Relaxed surfaces of Ag2HgSiTe4 (I-4)

Miller indices refer to the conventional cell with roughly a = 6.4 Å, c = 12.1 Å. A slab's termination, or an adsorbate's site, needn't be the most stable one. Unless it was free, the lattice is the bulk crystal's, which may come from another functional.

A (001) slab (12 Ag, 6 Hg, 6 Si and 24 Te atoms), relaxed in r2SCAN+rVV10 with the first 28 atoms held:
48
Lattice="8.9951 0 0 0 8.9951 0 0 0 32.8138" pbc="T T F"
Te 6.907 0.043 11.703
Te 2.41 4.541 11.703
Te 6.586 4.454 11.703
Te 2.088 8.952 11.703
Hg 2.249 2.249 13.338
Ag 6.746 2.249 13.338
Ag 2.249 6.746 13.338
Hg 6.746 6.746 13.338
Te 4.541 2.088 14.973
Te 8.952 2.41 14.973
Te 0.043 6.586 14.973
Te 4.454 6.907 14.973
Ag 0 0 16.407
Si 4.498 0 16.407
Si 0 4.498 16.407
Ag 4.498 4.498 16.407
Te 2.41 0.043 17.841
Te 2.088 4.454 17.841
Te 6.907 4.541 17.841
Te 6.586 8.952 17.841
Ag 2.249 2.249 19.476
Hg 6.746 2.249 19.476
Hg 2.249 6.746 19.476
Ag 6.746 6.746 19.476
Te 0.043 2.088 21.111
Te 4.454 2.41 21.111
Te 4.541 6.586 21.111
Te 8.952 6.907 21.111
Hg 6.746 2.249 8.557
Te 4.161 6.43 8.649
Te 0.336 7.063 8.649
Ag 6.746 6.746 8.681
Te 0.352 2.076 8.819
Te 4.145 2.421 8.819
Ag 8.95 4.708 10.142
Ag 4.543 8.785 10.142
Si 4.453 4.54 10.268
Si 0.044 8.953 10.268
Si 0.065 0.057 22.566
Si 4.433 4.441 22.566
Ag 4.823 0.068 22.669
Ag 8.669 4.429 22.669
Te 2.207 0.833 24.002
Te 2.291 3.664 24.002
Ag 6.746 2.249 24.143
Te 6.299 4.829 24.187
Te 7.193 8.664 24.187
Hg 6.746 6.746 27.378

A (102) slab (16 Ag, 8 Hg, 8 Si and 32 Te atoms), relaxed in r2SCAN+rVV10 with the first 20 atoms held:
64
Lattice="6.3605 0 0 0 17.6782 0 0 0 30.1613" pbc="T T F"
Te 4.687 10.858 11.919
Te 1.446 4.173 13.825
Te 1.673 8.777 13.927
Te 1.734 12.893 13.94
Ag 3.18 1.974 13.955
Hg 3.18 6.393 13.955
Si 3.18 10.813 13.955
Ag 3.18 15.232 13.955
Te 1.507 17.408 14.128
Te 4.626 10.724 16.033
Te 4.915 1.765 16.149
Te 4.853 15.327 16.136
Ag 0 4.105 16.164
Ag 0 8.524 16.164
Hg 0 12.944 16.164
Si 0 17.364 16.164
Te 4.687 6.281 16.336
Te 1.446 17.275 18.242
Te 1.673 4.2 18.344
Te 1.734 8.316 18.357
Te 4.505 2.203 6.616
Te 4.849 10.741 7.232
Te 4.962 6.642 7.307
Te 4.337 15.383 7.314
Ag 5.715 0.064 7.869
Hg 6.108 3.783 7.975
Ag 5.773 13.189 8.013
Si 5.945 8.694 8.084
Ag 3.706 1.96 9.211
Te 1.615 8.846 9.443
Te 1.72 17.609 9.405
Ag 3.176 6.515 9.495
Hg 3.271 11.343 9.517
Si 3.118 15.485 9.458
Te 1.555 13.478 9.652
Te 1.688 4.172 9.808
Te 4.553 15.447 11.58
Te 4.85 2.253 11.706
Si 0.034 4.266 11.743
Te 4.938 6.349 11.718
Ag 0.047 8.681 11.71
Hg 0.08 17.578 11.67
Ag 6.196 13.197 11.857
Hg 3.156 1.835 18.297
Ag 3.114 15.026 18.342
Si 3.223 6.245 18.41
Ag 3.291 10.592 18.472
Te 1.529 12.744 18.542
Te 5.066 14.95 20.377
Te 4.609 6.369 20.498
Ag 0.072 4.295 20.618
Te 4.989 10.605 20.611
Si 6.328 12.721 20.558
Te 4.698 1.825 20.733
Ag 0.122 17.34 20.737
Hg 0.653 8.354 20.91
Hg 2.873 14.8 21.973
Si 2.669 1.676 22.112
Ag 2.485 6.006 22.232
Ag 2.77 10.362 22.251
Te 1.261 12.719 22.718
Te 1.444 3.577 22.968
Te 1.767 17.238 22.978
Te 1.506 8.245 23.446
